Relaxed structures: amorphous B42N36C22 at 3.137 g/cm³

A learned potential made each cell by melting and quenching, and DFT then relaxed it at 0 K.

A cell of the glass, at a fixed density (42 B, 22 C and 36 N atoms), relaxed in r2SCAN+rVV10:
100
Lattice="8.6496 0 0 0 8.6496 0 0 0 8.6496" pbc="T T T"
B 8.504 1.018 0.054
B 2.322 1.605 0.127
B 0.992 5.243 0.231
N 6.675 3.587 0.259
N 1.182 0.517 0.432
N 2.334 4.714 0.446
B 5.102 3.943 0.478
N 4.765 5.499 0.612
N 7.315 0.484 0.692
B 3.219 5.903 0.737
N 0.626 6.557 0.791
B 7.25 2.957 1.466
C 2.518 2.165 1.641
B 1.769 0.818 2.03
C 4.819 3.415 2.016
B 1.714 4.625 1.989
B 5.175 5.901 1.974
B 8.263 6.365 2.044
B 1.584 7.205 2.068
B 7.398 8.573 2.089
N 2.506 6 2.166
C 3.895 2.28 2.251
N 2.555 8.284 2.268
C 0.085 2.882 2.442
C 1.662 3.122 2.434
N 6.693 6.155 2.388
N 4.879 7.333 2.378
N 0.282 5.111 2.546
C 6.177 2.942 2.631
N 0.09 7.677 2.566
B 3.937 8.346 2.583
C 6.25 7.539 2.693
C 4.496 4.672 2.833
C 4.537 1.114 2.946
C 8.208 4.109 2.935
B 3.198 5.41 3.209
C 7.313 0.975 3.329
C 5.978 1.646 3.437
N 1.037 1.059 3.501
C 8.493 1.879 3.523
C 6.911 3.934 3.619
N 3.646 2.063 3.734
B 2.104 2.35 3.838
B 6.346 5.409 3.814
B 0.326 8.265 3.892
C 5.001 4.739 4.156
B 6.427 7.721 4.301
N 7.606 0.014 4.394
N 2.59 5.4 4.427
B 1.341 5.924 4.751
N 6.863 6.305 4.808
N 5.896 2.015 4.891
B 4.45 2.426 5.011
N 8.353 2.505 5.014
C 0.746 7.285 4.951
B 6.961 3.125 5.117
N 2.036 3.09 5.21
N 4.438 3.999 5.262
B 2.905 4.37 5.411
B 8.149 6.188 5.368
C 5.391 8.222 5.405
B 0.652 3.5 5.626
N 0.438 5.054 5.551
B 4.012 8.638 5.738
C 7.667 0.299 5.849
B 6.206 0.797 5.997
N 1.418 0.861 6.14
B 0.058 1.358 6.104
N 3.804 1.568 6.083
B 5.782 6.888 6.082
N 3.089 7.655 6.088
B 1.701 8.047 6.131
B 2.366 1.954 6.241
B 8.361 7.567 6.412
N 6.59 3.792 6.546
B 5.11 4.316 6.639
N 2.577 5.062 6.786
N 4.853 5.929 6.822
B 1.102 5.54 6.909
B 3.407 6.408 6.882
C 7.119 6.726 6.897
N 0.938 7.22 7.199
N 5.903 1.419 7.447
C 0.657 3.142 7.395
B 4.43 1.849 7.518
C 8.315 2.083 7.593
B 6.843 2.616 7.568
N 2.01 2.694 7.647
N 4.356 3.484 7.815
B 2.859 3.94 7.889
C 0.23 4.482 7.9
B 7.363 4.588 7.882
N 6.911 6 7.98
B 5.453 6.355 8.239
B 6.188 0.316 8.448
N 3.612 0.981 8.426
N 5.291 7.85 8.433
N 2.95 7.107 8.499
B 3.915 8.247 8.487
B 1.374 7.604 8.565

A cell of the glass, at a fixed density (42 B, 22 C and 36 N atoms), relaxed in r2SCAN+rVV10:
100
Lattice="8.6496 0 0 0 8.6496 0 0 0 8.6496" pbc="T T T"
N 2.396 1.48 0.145
B 0.273 3.486 0.097
N 0.135 4.938 0.138
N 6.045 4.852 0.118
B 7.4 5.521 0.361
N 2.675 5.812 0.387
C 7.047 8.496 0.458
N 3.932 3.689 0.593
N 0.669 7.403 0.569
B 7.639 1.292 0.692
B 3.927 6.811 0.661
B 1.164 5.98 0.845
N 3.508 8.255 0.902
N 1.373 3.248 1.004
B 1.413 1.789 1.066
B 3.478 4.78 1.441
N 0.314 1.071 1.63
B 5.828 5.251 1.69
N 7.053 6.176 1.704
N 6.807 1.983 1.785
C 6.885 7.693 1.796
B 4.33 0.321 1.909
N 4.468 5.902 1.856
B 0.615 8.236 1.874
B 5.636 2.798 2.022
B 1.247 4.062 2.323
N 0.964 5.635 2.315
C 4.347 1.872 2.418
C 5.746 8.34 2.468
B 8.134 1.982 2.588
N 6.093 4.087 2.612
N 2.758 4.025 2.72
N 8.108 7.721 2.728
N 1.777 7.932 2.749
B 3.067 2.548 2.819
B 8.19 6.185 2.765
B 6.225 1.063 2.994
B 1.929 6.584 3.004
N 0.069 3.277 3.131
B 4.349 6.459 3.313
C 4.623 7.959 3.274
N 2.074 1.847 3.528
B 7.357 4.069 3.564
B 1.919 0.308 3.804
N 7.52 1.2 3.754
C 4.958 1.574 3.879
N 2.95 6.114 3.969
N 7.871 5.473 4.079
B 8.023 8.512 4.055
B 2.912 4.561 4.175
B 1.065 2.721 4.272
N 5.384 5.976 4.35
C 4.378 0.147 4.482
B 5.263 2.998 4.51
N 0.692 0.256 4.733
N 6.806 3.311 4.814
N 1.572 4.173 4.832
B 7.282 1.961 4.922
B 6.789 6.275 4.91
N 2.923 8.577 4.876
C 4.214 4.013 5.113
B 0.429 5.254 5.05
B 2.67 6.956 5.227
C 5.117 5.11 5.272
C 7.35 7.664 5.29
C 0.919 1.571 5.531
B 2.47 1.19 5.628
N 1.181 6.617 5.679
B 0.232 7.857 5.756
C 4.925 8.475 5.885
B 6.483 0.028 5.972
N 7.14 1.384 6.229
B 7.105 3.932 6.206
N 6.196 5.228 6.203
N 3.532 1.803 6.306
B 1.361 3.923 6.263
N 8.582 4.538 6.323
N 3.463 6.508 6.444
B 3.724 3.272 6.46
C 4.406 0.905 6.769
C 4.421 7.333 6.765
B 0.037 1.314 6.886
N 1.327 6.361 7.131
C 6.921 2.618 7.177
C 2.517 3.89 7.247
N 0.315 8.492 7.172
B 0.024 5.566 7.422
B 2.604 5.55 7.489
B 6.09 5.972 7.603
C 5.603 2.492 7.797
N 7.509 6.448 7.777
C 5.2 1.076 7.906
C 5.066 7.206 8.039
B 1.453 7.858 7.98
C 8.117 2.312 8.1
B 8.085 7.734 8.26
C 5.766 8.544 8.393
C 2.714 0.113 8.626
B 2.693 3.069 8.641
B 5.158 3.675 8.558

A cell of the glass, at a fixed density (42 B, 22 C and 36 N atoms), relaxed in r2SCAN+rVV10:
100
Lattice="8.6496 0 0 0 8.6496 0 0 0 8.6496" pbc="T T T"
N 1.113 5.719 0.034
B 5.484 1.971 0.149
B 3.419 1.919 0.248
B 0.374 4.279 0.276
B 4.863 4.334 0.28
N 6.953 2.158 0.529
B 3.84 6.819 0.532
B 6.417 7.446 0.512
N 3.734 5.324 0.637
N 7.028 6.114 0.626
N 2.108 2.385 0.899
C 2.652 7.65 0.996
B 7.438 0.69 1.09
N 4.482 1.384 1.147
C 0.327 0.389 1.371
B 1.428 6.645 1.357
N 5.89 4.094 1.633
N 8.356 4.235 1.625
B 7.204 3.143 1.693
B 2.932 4.849 1.759
B 7.085 5.163 1.758
B 1.538 1.2 1.853
C 2.385 3.439 1.853
N 6.52 8.191 1.898
C 2.784 0.095 2.088
C 4.215 0.572 2.126
C 0.322 7.623 2.113
B 7.54 7.186 2.383
C 1.914 5.695 2.513
B 0.859 4.473 2.624
C 5.038 3.879 2.775
N 7.319 2.462 2.98
B 5.446 8.524 2.961
N 7.004 5.891 3.093
B 2.246 2.927 3.177
N 1.301 1.796 3.344
N 4.615 5.045 3.404
B 5.521 6.098 3.37
C 2.41 8.188 3.403
C 0.931 7.66 3.533
C 6.189 2.06 3.627
N 5.091 2.817 3.643
C 2.119 6.712 3.608
N 5.009 7.349 3.742
B 8.518 2.502 3.872
N 6.191 0.727 4.044
N 0.31 4.099 3.997
B 1.891 0.733 4.208
N 2.747 3.585 4.344
B 7.779 5.09 4.419
B 3.621 4.923 4.546
C 2.75 6.189 4.819
C 0.176 7.817 4.826
B 4.1 3.029 4.851
B 7.716 0.388 4.961
B 1.45 3.947 4.961
B 4.574 7.249 5.092
N 8.082 6.471 5.206
N 8.135 1.858 5.257
B 5.63 0.519 5.424
N 7.019 4.21 5.622
N 1.845 0.897 5.663
N 4.373 4.253 5.73
N 4.34 8.472 5.907
N 4.073 2.131 6.024
N 5.503 6.375 5.953
C 2.492 6.796 5.991
B 6.896 6.929 6.039
B 1.357 8.042 6.025
B 6.947 2.672 6.082
B 5.664 4.816 6.127
N 6.846 8.43 6.059
B 3.24 0.911 6.236
C 5.522 1.827 6.25
B 0.736 2.033 6.202
C 1.085 3.826 6.333
B 8.282 4.541 6.628
C 8.161 6.131 6.695
B 3.683 3.337 6.928
N 3.193 6.356 7.186
B 4.811 6.309 7.307
B 6.757 0.306 7.366
C 2.19 3.775 7.396
B 4.542 8.644 7.528
N 5.581 1.111 7.554
N 1.093 7.996 7.553
N 5.559 5.03 7.7
B 0.534 6.639 7.704
N 3.202 0.711 7.798
C 0.366 1.934 7.758
C 7.633 2.618 7.818
N 7.841 4.08 7.989
B 2.507 5.264 8.021
B 6.908 5.235 8.156
N 4.376 3.035 8.333
B 2.344 8.264 8.288
B 0.259 0.37 8.403
N 5.012 7.432 8.385
N 7.408 8.458 8.445
C 1.31 2.998 8.465

A cell of the glass, at a fixed density (42 B, 22 C and 36 N atoms), relaxed in r2SCAN+rVV10:
100
Lattice="8.6496 0 0 0 8.6496 0 0 0 8.6496" pbc="T T T"
N 5.102 6.685 0.059
B 2.255 2.209 0.19
N 5.543 2.214 0.2
B 0.372 5.378 0.165
B 7.139 4.656 0.527
N 2.656 7.174 0.468
B 3.982 7.59 0.526
B 6.739 1.224 0.607
N 4.207 4.429 0.623
C 0.753 2.584 0.686
C 8.364 6.837 0.67
B 1.758 8.375 0.938
N 4.346 0.209 1.025
C 8.21 1.791 1.048
B 4.623 3.085 1.139
C 7.227 6.066 1.301
B 5.819 6.73 1.428
C 0.308 7.9 1.355
N 3.205 2.389 1.463
B 3.794 5.162 1.755
C 0.687 3.378 1.892
C 0.464 4.837 1.86
B 8.236 0.483 2.036
N 6.546 0.673 2.005
B 3.557 0.973 2.009
C 7.023 3.838 1.979
C 6.183 8.008 2.249
C 8 2.76 2.269
N 2.319 0.166 2.396
B 2.213 3.163 2.392
C 1.548 5.499 2.428
C 4.919 5.978 2.379
N 5.64 3.273 2.483
C 7.734 5.211 2.458
N 2.677 4.668 2.635
N 1.488 6.751 2.731
B 5.703 1.783 3.044
C 2.555 7.552 2.951
N 4.244 1.308 3.446
N 0.026 0.735 3.517
C 6.474 7.78 3.593
B 1.533 0.887 3.709
B 7.94 2.085 3.737
N 2.073 2.383 3.767
B 5.341 4.11 3.802
C 5.194 5.757 3.751
N 3.517 7.415 3.807
B 3.501 2.424 4.033
C 7.744 5.659 3.954
B 8.009 8.223 4.216
N 6.475 1.701 4.291
B 2.991 4.847 4.252
C 6.442 6.448 4.282
C 8.64 6.788 4.413
N 4.009 3.713 4.457
C 3.877 6.144 4.466
B 3.689 0.124 4.591
B 6.362 0.293 4.551
B 1.251 3.319 4.575
N 8.506 3.047 4.707
N 2.122 0.292 4.911
B 7.669 4.392 4.951
N 1.788 4.509 5.042
N 6.213 3.962 5.051
N 0.802 6.685 5.433
B 6.223 2.519 5.557
N 7.092 8.487 5.637
B 1.799 7.757 5.66
B 4.753 4.028 5.839
B 6.518 7.064 5.801
B 0.992 5.277 6.099
B 4.016 6.354 6.06
B 4.165 8.41 6.22
N 8.311 4.515 6.345
B 8.535 2.945 6.362
N 5.177 7.293 6.404
N 4.963 2.76 6.484
N 2.858 7.299 6.552
N 7.215 2.217 6.721
N 4.066 5.01 6.799
B 7.329 0.643 6.899
B 3.731 2.059 6.893
N 1.104 2.278 6.925
N 4.087 0.756 7.236
N 7.225 6.592 7.158
N 0.003 0.026 7.324
C 2.453 2.854 7.295
B 2.661 4.396 7.278
B 7.488 5.127 7.408
B 1.023 0.956 7.549
B 6.052 2.929 7.621
C 1.552 5.405 7.674
B 5.94 7.369 7.72
B 2.341 6.673 7.805
N 6.273 4.42 7.942
B 8.211 7.432 7.875
N 6.367 0.188 8.084
B 4.919 5.158 8.196
B 4.963 0.837 8.421
N 1.938 0.786 8.597
